Relaxed structures: Pm-3n V3Sb(110) on F-43m AlAs(110)

2 cells of V3Sb(110) on 3 of AlAs(110), with [1-10] along [1-1-2]; the film is strained by +0.2% and +0.2% in the plane and +0.0% along its normal. The learned potential PET-MAD placed the film on the substrate, for up to three pairs of terminations. DFT then relaxed up to 6 Å on each side of the interface, with the rest of the substrate held and the rest of the film rigid, and the same atoms of each slab alone.

The strained slab of Pm-3n V3Sb(110) alone (16 Sb and 48 V atoms), relaxed in r2SCAN+rVV10:
64
Lattice="4.0073 5.6672 0 -8.0146 5.6672 0 0 0 25.92" pbc="T T F"
V -2.591 2.748 6.522
V 0.542 2.937 6.525
V -6.601 5.576 6.523
V -3.475 5.768 6.523
V 2.977 4.269 7.369
V 0.964 5.689 7.37
V -1.028 7.101 7.367
V -3.045 8.529 7.369
V -1.553 4.233 7.842
V -4.522 4.309 7.843
V -0.512 1.472 7.853
V -5.565 7.072 7.852
Sb -3.017 2.183 9.055
Sb 0.946 3.531 9.054
Sb -7.021 5.016 9.056
Sb -3.056 6.364 9.05
V -0.516 5.708 9.858
V 2.46 5.67 9.858
V -4.527 8.541 9.856
V -1.551 8.503 9.861
V 0.97 1.439 10.754
V -1.035 2.856 10.753
V -3.037 4.274 10.753
V -5.038 5.691 10.752
V 1.494 4.306 11.582
V -2.514 7.139 11.58
V 0.446 7.075 11.582
V -3.562 9.908 11.582
Sb -1.034 0.731 12.453
Sb -5.041 3.565 12.453
Sb -1.034 4.982 12.453
Sb -5.041 7.815 12.453
V -2.536 2.857 13.319
V 0.469 2.857 13.318
V -6.543 5.691 13.319
V -3.539 5.69 13.318
V 2.973 4.274 14.184
V 0.97 5.69 14.185
V -1.034 7.107 14.184
V -3.038 8.524 14.185
V -0.527 1.448 15.054
V -4.535 4.282 15.054
V -1.541 4.266 15.054
V -5.548 7.099 15.054
Sb 0.97 3.566 15.887
Sb -3.038 6.399 15.887
Sb 0.968 7.814 15.887
Sb -3.039 10.648 15.887
V -0.506 5.732 16.801
V 2.442 5.651 16.799
V -1.565 8.485 16.799
V -4.513 8.565 16.801
V 0.971 1.439 17.58
V -1.035 2.855 17.581
V -3.037 4.273 17.58
V -5.042 5.689 17.581
V 1.446 4.243 18.463
V -2.561 7.076 18.463
V 0.492 7.14 18.463
V -3.515 9.973 18.463
Sb -1.026 0.739 19.371
Sb -5.033 3.573 19.371
Sb -1.041 4.971 19.37
Sb -5.048 7.804 19.37
